Relaxed surfaces of Y2Hg2AuRh3 (Pm)

Miller indices refer to the conventional cell with roughly a = 6.1 Å, b = 4.9 Å, c = 5.8 Å, beta = 121.8°. A slab's termination, or an adsorbate's site, needn't be the most stable one. Unless it was free, the lattice is the bulk crystal's, which may come from another functional.

A (100) slab (3 Au, 6 Hg, 9 Rh and 6 Y atoms), relaxed in r2SCAN+rVV10 with the first 8 atoms held:
24
Lattice="4.8625 0 0 0 5.7985 0 0 0 29.2575" pbc="T T F"
Rh 2.431 0.958 12.811
Hg 2.431 3.824 12.864
Au 0 2.462 13.719
Y 0 5.414 13.891
Y 2.431 2.029 15.417
Rh 2.431 5.024 15.551
Rh 0 0.724 16.446
Hg 0 3.685 16.391
Hg 2.431 1.339 7.585
Rh 2.431 4.158 7.799
Au 0 5.713 7.951
Y 0 2.931 8.748
Y 2.431 5.348 10.156
Rh 2.431 2.532 10.423
Hg 0 1.139 11.201
Rh 0 3.986 11.319
Hg 2.431 0.507 18.031
Rh 2.431 3.458 17.979
Au 0 4.98 18.899
Y 0 2.127 19.049
Rh 2.431 1.838 20.603
Y 2.431 4.619 20.689
Rh 0 3.511 21.348
Hg 0 0.676 21.775

A (10-1) slab (3 Au, 6 Hg, 9 Rh and 6 Y atoms), relaxed in r2SCAN+rVV10 with the first 8 atoms held:
24
Lattice="4.8625 0 0 0 5.7317 0 0 0 29.4539" pbc="T T F"
Rh 2.431 4.693 12.871
Hg 2.431 1.903 12.96
Rh 0 3.235 13.832
Y 0 0.286 13.945
Y 2.431 3.594 15.454
Rh 2.431 0.675 15.623
Hg 0 1.997 16.521
Au 0 4.934 16.583
Hg 2.431 4.55 7.622
Rh 2.431 1.658 7.924
Y 0 2.789 8.562
Rh 0 5.706 8.717
Y 2.431 0.347 10.259
Rh 2.431 3.166 10.415
Au 0 1.721 11.324
Hg 0 4.484 11.289
Rh 2.431 2.189 18.118
Hg 2.431 5.142 18.177
Rh 0 0.711 19.001
Y 0 3.487 19.222
Y 2.431 1.13 20.702
Rh 2.431 3.911 20.742
Hg 0 5.184 21.818
Au 0 2.388 21.853

A (001) slab (3 Au, 6 Hg, 9 Rh and 6 Y atoms), relaxed in r2SCAN+rVV10 with the first 8 atoms held:
24
Lattice="4.8625 0 0 0 6.1287 0 0 0 28.1644" pbc="T T F"
Hg 0 0.119 12.533
Y 0 3.157 12.641
Rh 2.431 1.549 13.207
Rh 2.431 4.79 13.189
Au 0 4.837 14.946
Rh 0 1.603 14.953
Y 2.431 3.173 15.497
Hg 2.431 0.163 15.631
Hg 0 3.168 7.564
Y 0 0.035 7.682
Rh 2.431 1.739 8.342
Rh 2.431 4.562 8.376
Au 0 1.73 10.01
Rh 0 4.68 10.066
Y 2.431 0.089 10.572
Hg 2.431 3.195 10.773
Hg 0 3.183 17.438
Y 0 0.138 17.6
Rh 2.431 1.701 18.045
Rh 2.431 4.693 18.045
Rh 0 4.618 19.784
Au 0 1.78 20.019
Y 2.431 0.096 20.33
Hg 2.431 3.241 20.463

A (010) slab (3 Au, 6 Hg, 9 Rh and 6 Y atoms), relaxed in r2SCAN+rVV10 with the first 8 atoms held:
24
Lattice="5.7317 0 0 -2.5223 5.2212 0 0 0 27.4562" pbc="T T F"
Rh 0.012 1.711 12.512
Y 2.825 1.88 12.512
Hg -1.216 4.374 12.512
Rh 1.725 4.463 12.512
Au 1.484 0.751 14.944
Hg 4.422 0.813 14.944
Y 0.401 3.39 14.944
Rh 3.184 3.503 14.944
Hg -1.219 4.422 7.511
Y 2.877 1.859 7.61
Rh 0.038 1.851 7.827
Rh 1.622 4.348 7.836
Au 1.532 0.75 10.062
Hg 4.461 0.789 10.09
Y 0.398 3.385 10.101
Rh 3.228 3.452 10.085
Rh 0.044 1.757 17.355
Y 2.878 1.86 17.377
Hg -1.228 4.405 17.373
Rh 1.703 4.444 17.353
Rh 3.242 3.301 19.671
Y 0.433 3.365 19.709
Hg 4.569 0.732 19.817
Au 1.692 0.782 19.865
